Relaxed surfaces of Te3GeIn2 (Immm)

Miller indices refer to the conventional cell with roughly a = 4.3 Å, b = 6.1 Å, c = 13.0 Å. A slab's termination, or an adsorbate's site, needn't be the most stable one. Unless it was free, the lattice is the bulk crystal's, which may come from another functional.

A (103) slab (5 Ge, 10 In and 15 Te atoms), relaxed in r2SCAN with the first 6 atoms held:
30
Lattice="6.0917 0 0 -3.0459 9.2591 0 0 0 26.81" pbc="T T F"
Te 3.046 9.23 13.343
In 3.046 0.055 13.427
In 0 3.097 13.383
Te 0 6.206 13.405
Ge 3.046 6.206 13.405
Te 3.046 3.182 13.467
Te 0 6.304 7.038
Te 3.046 3.1 7.088
Te 0 0.169 7.232
In 3.046 6.194 7.345
In 3.046 0.028 7.37
Ge 0 2.998 7.43
Ge 0 0.008 10.215
Te 0 3.116 10.209
In 3.046 3.15 10.177
In 0 6.222 10.176
Te 3.046 0.048 10.331
Te 3.046 6.304 10.383
Te 3.046 6.108 16.427
Te 0 3.104 16.479
In 0 0.003 16.633
Te 3.046 0.036 16.601
Ge 3.046 3.144 16.595
In 0 6.19 16.634
Ge 3.046 0.154 19.38
In 0 3.125 19.44
In 3.046 6.218 19.465
Te 3.046 2.983 19.578
Te 0 0.052 19.722
Te 0 6.108 19.772

A (010) slab (5 Ge, 10 In and 15 Te atoms), relaxed in r2SCAN with the first 6 atoms held:
30
Lattice="4.3589 0 0 0 13.1118 0 0 0 26.5234" pbc="T T F"
Te 0 0 13.262
In 2.179 2.216 13.262
Te 0 4.459 13.262
Ge 2.179 6.556 13.262
Te 0 8.653 13.262
In 2.179 10.896 13.262
Te 0 0 7.112
Te 0 4.474 7.084
Te 0 8.638 7.084
In 2.179 2.24 7.215
In 2.179 10.872 7.215
Ge 2.179 6.556 7.422
Ge 0 0 10.062
In 0 4.306 10.115
In 0 8.806 10.115
Te 2.179 2.106 10.195
Te 2.179 6.556 10.207
Te 2.179 11.006 10.195
Te 2.179 2.106 16.328
Te 2.179 6.556 16.316
Te 2.179 11.006 16.328
In 0 4.306 16.408
In 0 8.806 16.408
Ge 0 0 16.461
Ge 2.179 6.556 19.102
In 2.179 2.24 19.308
In 2.179 10.872 19.308
Te 0 0 19.411
Te 0 4.474 19.44
Te 0 8.638 19.44

A (011) slab (6 Ge, 12 In and 18 Te atoms), relaxed in r2SCAN:
36
Lattice="7.5503 0 0 -2.5165 8.3468 0 0 0 30.9137" pbc="T T F"
Ge 0.909 0.253 7.372
Te 6.175 1.707 7.882
Te 4.784 6.169 7.958
In 3.601 3.333 8.865
In 2.486 7.637 9.086
Te 2.251 0.604 9.787
Te 1.057 4.95 9.938
In -0.285 2.233 10.685
In -1.543 6.335 10.724
Te 4.797 3.732 11.705
Te 3.585 7.904 11.785
Ge 2.214 5.228 12.432
Ge 3.666 1.105 12.866
Te 1.197 2.633 13.509
Te -0.094 6.807 13.539
In 6.218 4.129 14.524
In 7.493 0.013 14.566
Te 4.861 1.459 15.349
Te 3.711 5.678 15.565
In 1.079 7.124 16.348
In 2.353 3.008 16.389
Te 1.115 0.33 17.374
Te -0.175 4.504 17.405
Ge 4.905 6.032 18.048
Ge 6.357 1.909 18.482
Te 2.47 7.58 19.129
Te 3.775 3.405 19.209
In 2.564 0.802 20.189
In 1.306 4.904 20.229
Te -0.036 2.187 20.975
Te -1.23 6.533 21.127
In 3.568 7.847 21.828
In 4.971 3.804 22.049
Te 3.788 0.968 22.956
Te 2.397 5.43 23.032
Ge 0.113 6.884 23.541
